Relaxed crystal structures

Ba9Ni4Sn5O27 (R-3m), relaxed in r2SCAN:
{"group": "R-3m", "cell": {"a": 5.811, "c": 65.635}, "sites": [["Ba", "6c", 0, 0, 0.3554], ["Ba", "6c", 0, 0, 0.059], ["Ba", "6c", 0, 0, 0.4258], ["Ba", "6c", 0, 0, 0.1248], ["Ba", "3b", 0, 0, 0.5], ["Sn", "3a", 0, 0, 0], ["Sn", "6c", 0, 0, 0.2991], ["Sn", "6c", 0, 0, 0.1835], ["Ni", "6c", 0, 0, 0.2595], ["Ni", "6c", 0, 0, 0.2228], ["O", "18h", 0.8359, 0.1641, 0.0181], ["O", "18h", 0.517, 0.483, 0.0564], ["O", "18h", 0.81, 0.19, 0.0922], ["O", "18h", 0.5168, 0.4832, 0.1279], ["O", "9d", 0.5, 0, 0.5]]}

La2Bi4Sn6O21 (I-42d), relaxed in r2SCAN:
{"group": "I-42d", "cell": {"a": 7.578, "c": 32.034}, "sites": [["La", "8d", 0.5178, 0.25, 0.125], ["Bi", "16e", 0.2493, 0.0391, 0.0413], ["Sn", "8d", -0.0016, 0.25, 0.125], ["Sn", "16e", 0.2492, 0.5017, 0.0418], ["O", "4a", 0, 0, 0], ["O", "8c", 0, 0, 0.332], ["O", "16e", 0.3068, 0.2906, 0.003], ["O", "8c", 0, 0, 0.4318], ["O", "16e", 0.2046, 0.2114, 0.1675], ["O", "16e", 0.7959, 0.1931, 0.1652], ["O", "8c", 0, 0, 0.0988], ["O", "8c", 0, 0, 0.2343]]}

La2Bi4Sn6O21 (Fdd2), relaxed in r2SCAN:
{"group": "Fdd2", "cell": {"a": 10.711, "b": 32.23, "c": 10.698}, "sites": [["La", "16b", 0.1224, 0.1234, 0], ["Bi", "16b", 0.1015, 0.4511, 0.9894], ["Bi", "16b", 0.1038, 0.2827, 0.4868], ["Sn", "16b", 0.1232, 0.0418, 0.7454], ["Sn", "16b", 0.1239, 0.3761, 0.7428], ["Sn", "16b", 0.1241, 0.4571, 0.4928], ["O", "8a", 0, 0, 0.0663], ["O", "8a", 0, 0, 0.352], ["O", "8a", 0, 0, 0.6654], ["O", "16b", 0.0004, 0.1671, 0.5752], ["O", "16b", 0.0009, 0.0693, 0.868], ["O", "16b", 0.001, 0.1656, 0.1677], ["O", "16b", 0.0088, 0.2325, 0.3767], ["O", "16b", 0.0091, 0.3997, 0.8795], ["O", "16b", 0.0136, 0.1677, 0.8644], ["O", "16b", 0.0464, 0.4149, 0.614], ["O", "16b", 0.0468, 0.0821, 0.6142], ["O", "16b", 0.0485, 0.2471, 0.1114]]}

Hf2Sn4Ta2O13 (P1), relaxed in r2SCAN:
{"group": "P1", "cell": {"a": 7.59, "b": 7.621, "c": 7.624, "alpha": 59.29, "beta": 59.46, "gamma": 59.65}, "sites": [["Sn", "1a", 0.16, 0.084, 0.116], ["Sn", "1a", 0.0544, 0.1911, 0.6263], ["Sn", "1a", 0.6294, 0.0826, 0.1798], ["Sn", "1a", 0.1616, 0.634, 0.0598], ["Hf", "1a", 0.6082, 0.6381, 0.6211], ["Hf", "1a", 0.6057, 0.6395, 0.1216], ["Ta", "1a", 0.1014, 0.6363, 0.6316], ["Ta", "1a", 0.614, 0.1423, 0.612], ["O", "1a", 0.0064, 0.0006, 0.9918], ["O", "1a", 0.2826, 0.6833, 0.7139], ["O", "1a", 0.7098, 0.3104, 0.6614], ["O", "1a", 0.6518, 0.7449, 0.2953], ["O", "1a", 0.6616, 0.3232, 0.307], ["O", "1a", 0.2644, 0.7378, 0.3093], ["O", "1a", 0.303, 0.334, 0.6734], ["O", "1a", 0.5074, 0.972, 0.9237], ["O", "1a", 0.9173, 0.5924, 0.9303], ["O", "1a", 0.9152, 0.9456, 0.57], ["O", "1a", 0.9278, 0.5325, 0.6003], ["O", "1a", 0.5824, 0.9563, 0.5227], ["O", "1a", 0.4996, 0.6075, 0.9396]]}

Ba9Ni4Sn5O27 (Cm), relaxed in r2SCAN:
{"group": "Cm", "cell": {"a": 10.066, "b": 5.808, "c": 22.153, "beta": 99.63}, "sites": [["Ba", "2a", 0, 0, 0], ["Ba", "2a", 0.0482, 0, 0.1944], ["Ba", "2a", 0.1718, 0, 0.5536], ["Ba", "2a", 0.2458, 0, 0.7466], ["Ba", "2a", 0.4735, 0, 0.4417], ["Ba", "2a", 0.5367, 0, 0.6514], ["Ba", "2a", 0.6431, 0, 0.8761], ["Ba", "2a", 0.6914, 0, 0.0971], ["Ba", "2a", 0.7435, 0, 0.3069], ["Ni", "2a", 0.3429, 0, 0.0424], ["Ni", "2a", 0.3712, 0, 0.1531], ["Ni", "2a", 0.8485, 0, 0.5952], ["Ni", "2a", 0.8912, 0, 0.706], ["Sn", "2a", 0.1082, 0, 0.3742], ["Sn", "2a", 0.3233, 0, 0.924], ["Sn", "2a", 0.3971, 0, 0.2729], ["Sn", "2a", 0.8197, 0, 0.4754], ["Sn", "2a", 0.9553, 0, 0.8245], ["O", "2a", 0.0103, 0, 0.6501], ["O", "2a", 0.1562, 0, 0.8597], ["O", "2a", 0.2127, 0, 0.0947], ["O", "2a", 0.2199, 0, 0.3054], ["O", "2a", 0.4832, 0, 0.9968], ["O", "2a", 0.5335, 0, 0.2106], ["O", "2a", 0.6841, 0, 0.5388], ["O", "2a", 0.7707, 0, 0.7646], ["O", "2a", 0.9968, 0, 0.443], ["O", "4b", 0.2311, 0.2503, 0.4196], ["O", "4b", 0.2557, 0.2238, 0.9861], ["O", "4b", 0.2953, 0.2859, 0.6509], ["O", "4b", 0.31, 0.2251, 0.203], ["O", "4b", 0.407, 0.2743, 0.5448], ["O", "4b", 0.4126, 0.2546, 0.8827], ["O", "4b", 0.4283, 0.2144, 0.0991], ["O", "4b", 0.4852, 0.2497, 0.3289], ["O", "4b", 0.4894, 0.2746, 0.7557]]}

CuSn2(AsO4)3 (Cc), relaxed in r2SCAN:
{"group": "Cc", "cell": {"a": 15.642, "b": 9.084, "c": 9.034, "beta": 124.9}, "sites": [["Cu", "4a", 0.0288, 0.3622, 0.0669], ["Sn", "4a", 0.1406, 0.2449, 0.863], ["Sn", "4a", 0.858, 0.2461, 0.1376], ["As", "4a", 0.2528, 0.5397, 0.7567], ["As", "4a", 0.3935, 0.1109, 0.0451], ["As", "4a", 0.1064, 0.1086, 0.4561], ["O", "4a", 0.1852, 0.4371, 0.8101], ["O", "4a", 0.815, 0.0532, 0.1865], ["O", "4a", 0.2865, 0.162, 0.0308], ["O", "4a", 0.715, 0.3349, 0.977], ["O", "4a", 0.1038, 0.1491, 0.6339], ["O", "4a", 0.8934, 0.3464, 0.3657], ["O", "4a", 0.1569, 0.3523, 0.0843], ["O", "4a", 0.8432, 0.1473, 0.9226], ["O", "4a", 0.088, 0.0736, 0.9314], ["O", "4a", 0.9085, 0.4235, 0.0584], ["O", "4a", 0.9924, 0.3211, 0.7424], ["O", "4a", 0.0119, 0.1961, 0.267]]}

SnGe2O6 (P42/mnm), relaxed in r2SCAN:
{"group": "P4_2/mnm", "cell": {"a": 4.533, "c": 8.93}, "sites": [["Sn", "2a", 0, 0, 0], ["Ge", "4e", 0, 0, 0.333], ["O", "4f", 0.3181, 0.3181, 0], ["O", "8j", 0.299, 0.299, 0.3231]]}

ThSn2O6 (C2/m), relaxed in r2SCAN:
{"group": "C2/m", "cell": {"a": 10.479, "b": 3.957, "c": 7.272, "beta": 120.22}, "sites": [["Th", "2a", 0, 0, 0], ["Sn", "4i", 0.826, 0, 0.398], ["O", "4i", 0.9804, 0, 0.3078], ["O", "4i", 0.6459, 0, 0.106], ["O", "4i", 0.2744, 0, 0.4039]]}
